Relaxed surfaces of WNb3 (Cmme)

Miller indices refer to the conventional cell with roughly a = 3.2 Å, b = 4.6 Å, c = 37.6 Å. A slab's termination, or an adsorbate's site, needn't be the most stable one. Unless it was free, the lattice is the bulk crystal's, which may come from another functional.

A (001) slab (12 Nb and 4 W atoms), relaxed in r2SCAN with the first 12 atoms held:
16
Lattice="2.7909 0 0 -0.9013 2.6414 0 0 0 50.1712" pbc="T T F"
Nb 0.022 1.981 12.24
Nb 1.868 0.66 14.664
Nb 0.022 1.981 17.089
Nb 1.868 0.66 19.514
Nb 0.022 1.981 21.941
Nb 1.868 0.66 24.364
Nb 0.022 1.981 26.787
W 1.868 0.66 29.072
W 0.022 1.981 31.262
W 1.868 0.66 33.46
W 0.022 1.981 35.65
Nb 1.868 0.66 37.935
Nb 0.022 1.981 7.5
Nb 1.868 0.66 9.832
Nb 0.022 1.981 40.349
Nb 1.868 0.66 42.676

A (118) slab (60 Nb and 20 W atoms), relaxed in r2SCAN with the first 16 atoms held:
80
Lattice="2.7909 0 0 -1.1624 43.3213 0 0 0 24.3302" pbc="T T F"
W 0.749 10.924 12.04
Nb -0.196 13.563 12.002
Nb 1.65 16.322 12.031
W 1.694 8.368 12.125
Nb 0.705 19.081 12.06
Nb -0.239 21.844 12.09
Nb 1.607 24.606 12.121
W -0.152 5.805 12.205
Nb 0.662 27.367 12.15
Nb -0.283 30.127 12.18
Nb 1.563 32.888 12.21
Nb 0.618 35.649 12.24
Nb 1.737 0.61 12.329
W 0.793 3.249 12.29
Nb -0.326 38.412 12.271
Nb 1.52 41.171 12.299
Nb 1.54 16.078 7.444
Nb 0.628 18.991 7.498
Nb -0.316 21.803 7.511
Nb 1.55 24.59 7.546
W -0.231 13.39 7.589
Nb 0.613 27.374 7.57
Nb -0.323 30.144 7.597
Nb 1.526 32.911 7.627
Nb 1.728 0.546 7.694
Nb 0.845 3.256 7.669
W 1.723 8.327 7.742
W 0.753 10.87 7.658
Nb 0.579 35.673 7.65
Nb -0.369 38.427 7.677
Nb 1.495 41.158 7.689
W -0.102 5.81 7.795
Nb 0.68 14.856 9.688
Nb -0.261 17.634 9.67
Nb 1.584 20.424 9.713
W 1.662 12.179 9.766
Nb 0.643 23.206 9.752
Nb -0.295 25.981 9.785
Nb 1.556 28.751 9.817
Nb 0.614 31.516 9.847
W 0.795 7.065 9.934
W -0.17 9.626 9.857
Nb -0.333 34.278 9.878
Nb 1.511 37.036 9.911
Nb 0.572 39.786 9.944
Nb 2.668 1.922 9.991
W 1.75 4.517 9.98
Nb -0.357 42.525 9.972
W -0.208 9.656 14.35
Nb 1.664 12.25 14.34
W 0.746 7.108 14.397
Nb 0.736 14.968 14.358
Nb -0.192 17.708 14.386
Nb 1.659 20.458 14.419
W 1.712 4.546 14.474
Nb 0.712 23.216 14.452
Nb -0.235 25.978 14.483
Nb 1.614 28.743 14.514
Nb 0.674 31.512 14.545
W 2.67 1.993 14.564
Nb -0.264 34.288 14.578
Nb 1.586 37.07 14.617
Nb -0.301 42.638 14.642
Nb 0.64 39.859 14.66
W 1.644 8.362 16.535
W 2.61 5.845 16.588
Nb -0.186 13.626 16.636
Nb 1.675 16.336 16.641
W 1.772 0.782 16.741
W 0.788 3.302 16.673
Nb 0.696 10.916 16.661
Nb 0.748 19.066 16.653
Nb -0.2 21.821 16.68
Nb 1.644 24.583 16.703
Nb 0.702 27.35 16.733
Nb -0.234 30.12 16.76
Nb 1.62 32.904 16.785
Nb 0.695 35.69 16.819
Nb -0.248 38.503 16.833
Nb 1.63 41.416 16.887

A (010) slab (60 Nb and 20 W atoms), relaxed in r2SCAN:
80
Lattice="3.2477 0 0 0 37.8182 0 0 0 23.8595" pbc="T T F"
Nb 1.624 5.537 7.386
Nb 0 8.057 7.404
Nb 1.624 10.432 7.409
Nb 0 12.863 7.437
Nb 1.624 15.276 7.441
Nb 0 17.704 7.445
Nb 1.624 20.114 7.445
Nb 0 22.542 7.441
Nb 1.624 24.955 7.437
Nb 0 27.386 7.409
Nb 1.624 29.761 7.404
Nb 0 32.281 7.386
W 0 3.294 7.521
W 1.624 34.525 7.521
W 1.624 1.117 7.551
W 0 36.701 7.551
Nb 0 5.63 9.625
Nb 1.624 8.032 9.596
Nb 0 10.427 9.605
Nb 1.624 12.845 9.617
Nb 0 15.27 9.623
Nb 1.624 17.697 9.627
Nb 0 20.121 9.627
Nb 1.624 22.548 9.623
Nb 0 24.973 9.617
Nb 1.624 27.391 9.605
Nb 0 29.786 9.596
Nb 1.624 32.188 9.625
W 0 1.118 9.7
W 1.624 3.34 9.685
W 0 34.478 9.685
W 1.624 36.7 9.7
W 1.624 1.113 11.93
W 0 3.334 11.93
Nb 1.624 5.641 11.93
Nb 0 8.043 11.93
Nb 1.624 10.435 11.93
Nb 0 12.84 11.93
Nb 1.624 15.264 11.93
Nb 0 17.693 11.93
Nb 1.624 20.125 11.93
Nb 0 22.554 11.93
Nb 1.624 24.978 11.93
Nb 0 27.384 11.93
Nb 1.624 29.776 11.93
Nb 0 32.177 11.93
W 1.624 34.484 11.93
W 0 36.705 11.93
W 0 1.118 14.159
W 1.624 3.34 14.174
Nb 0 5.63 14.235
Nb 1.624 12.845 14.243
Nb 0 15.27 14.236
Nb 1.624 17.697 14.233
Nb 0 20.121 14.233
Nb 1.624 22.548 14.236
Nb 0 24.973 14.243
Nb 1.624 32.188 14.235
W 0 34.478 14.174
W 1.624 36.7 14.159
Nb 1.624 8.032 14.264
Nb 0 10.427 14.254
Nb 1.624 27.391 14.254
Nb 0 29.786 14.264
W 1.624 1.117 16.309
W 0 3.294 16.339
W 1.624 34.525 16.339
W 0 36.701 16.309
Nb 0 12.863 16.423
Nb 1.624 15.276 16.419
Nb 0 17.704 16.414
Nb 1.624 20.114 16.414
Nb 0 22.542 16.419
Nb 1.624 24.955 16.423
Nb 1.624 5.537 16.474
Nb 0 8.057 16.456
Nb 1.624 10.432 16.45
Nb 0 27.386 16.45
Nb 1.624 29.761 16.456
Nb 0 32.281 16.474

A (110) slab (48 Nb and 16 W atoms), relaxed in r2SCAN:
64
Lattice="2.7909 0 0 0 37.8182 0 0 0 24.0248" pbc="T T F"
Nb 1.735 8.081 7.463
Nb 1.682 12.903 7.484
Nb 1.69 17.716 7.515
Nb 1.698 22.547 7.539
Nb 1.767 32.28 7.545
W 1.835 3.221 7.628
Nb 1.752 27.385 7.556
W 1.832 36.659 7.695
Nb 0.03 5.602 8.59
Nb 2.775 10.477 8.593
Nb 2.77 15.299 8.624
Nb 2.777 20.128 8.652
Nb 0.003 24.961 8.672
Nb 0.041 29.777 8.683
W 0.03 1.068 8.783
W 0.016 34.464 8.821
Nb 0.906 8.05 9.926
W 1.006 3.336 10.019
Nb 0.882 12.876 9.969
Nb 0.887 17.708 9.996
Nb 0.896 22.539 10.02
Nb 0.919 27.371 10.039
Nb 0.958 32.141 10.059
W 1.014 36.679 10.098
W 1.935 1.109 11.338
Nb 1.888 5.629 11.297
Nb 1.853 10.455 11.324
Nb 1.855 15.286 11.353
Nb 1.864 20.12 11.376
Nb 1.877 24.95 11.396
Nb 1.887 29.769 11.433
W 1.925 34.479 11.39
W 0.052 3.339 12.635
Nb 0.089 8.049 12.592
Nb 0.1 12.868 12.628
Nb 0.113 17.698 12.649
Nb 0.122 22.533 12.672
Nb 0.123 27.363 12.701
Nb 0.089 32.189 12.728
W 0.042 36.709 12.687
W 0.962 1.139 13.926
Nb 1.019 5.677 13.966
Nb 1.057 10.447 13.986
Nb 1.08 15.279 14.005
Nb 1.089 20.11 14.029
W 0.971 34.483 14.006
Nb 1.094 24.942 14.056
Nb 1.071 29.768 14.099
W 1.96 3.354 15.203
W 1.947 36.75 15.242
Nb 1.936 8.041 15.342
Nb 1.974 12.858 15.353
Nb 1.99 17.69 15.373
Nb 1.998 22.519 15.4
Nb 1.993 27.341 15.432
Nb 1.947 32.216 15.435
W 0.144 1.159 16.33
W 0.142 34.597 16.397
Nb 0.209 5.538 16.479
Nb 0.224 10.433 16.469
Nb 0.279 15.271 16.485
Nb 0.286 20.102 16.51
Nb 0.294 24.916 16.541
Nb 0.241 29.737 16.562
